Relaxed surfaces of Tl2Mo9S11 (R-3c)

Miller indices refer to the conventional cell with roughly a = 9.4 Å, c = 35.9 Å. A slab's termination, or an adsorbate's site, needn't be the most stable one. Unless it was free, the lattice is the bulk crystal's, which may come from another functional.

A (01-12) slab with H added as an adsorbate (HMo18S22Tl4), relaxed in RPBE with the first 24 atoms held:
45
Lattice="9.6414 0 0 0 13.1559 0 0 0 20.6919" pbc="T T F"
S 3.332 0.552 6.014
S 1.489 7.13 6.014
Tl 0.211 1.394 6.323
Tl 4.609 7.972 6.323
S 6.177 2.512 6.829
S 8.285 9.09 6.829
Mo 5.49 0.056 7.025
Mo 8.972 6.634 7.025
S 0.009 4.345 7.348
S 4.812 10.923 7.348
S 3.515 4.451 7.659
S 1.306 11.029 7.659
Mo 3.944 2.058 7.843
Mo 0.876 8.636 7.843
S 6.779 6.237 8.046
S 7.683 12.815 8.046
Mo 1.614 5.957 8.19
Mo 3.206 12.535 8.19
Mo 5.617 4.11 8.852
Mo 8.845 10.688 8.852
S 1.861 1.523 9.096
Mo 6.339 1.523 9.096
S 2.96 8.101 9.096
Mo 8.123 8.101 9.096
Mo 8.859 5.509 9.333
Mo 5.598 12.095 9.335
Mo 3.209 3.638 10.018
Mo 1.544 10.189 9.968
S 7.683 3.383 10.149
S 6.773 9.959 10.134
Mo 3.945 0.954 10.337
Mo 0.861 7.56 10.334
S 1.321 5.154 10.532
S 3.505 11.694 10.54
S 4.814 5.247 10.861
S 9.637 11.836 10.85
Mo 5.491 2.959 11.17
Mo 8.942 9.551 11.176
S 6.175 0.513 11.357
S 8.273 7.092 11.363
Tl 0.215 1.666 11.842
Tl 4.937 8.087 11.777
S 3.329 2.457 12.181
H 2.259 9.931 12.176
S 1.341 8.922 12.425
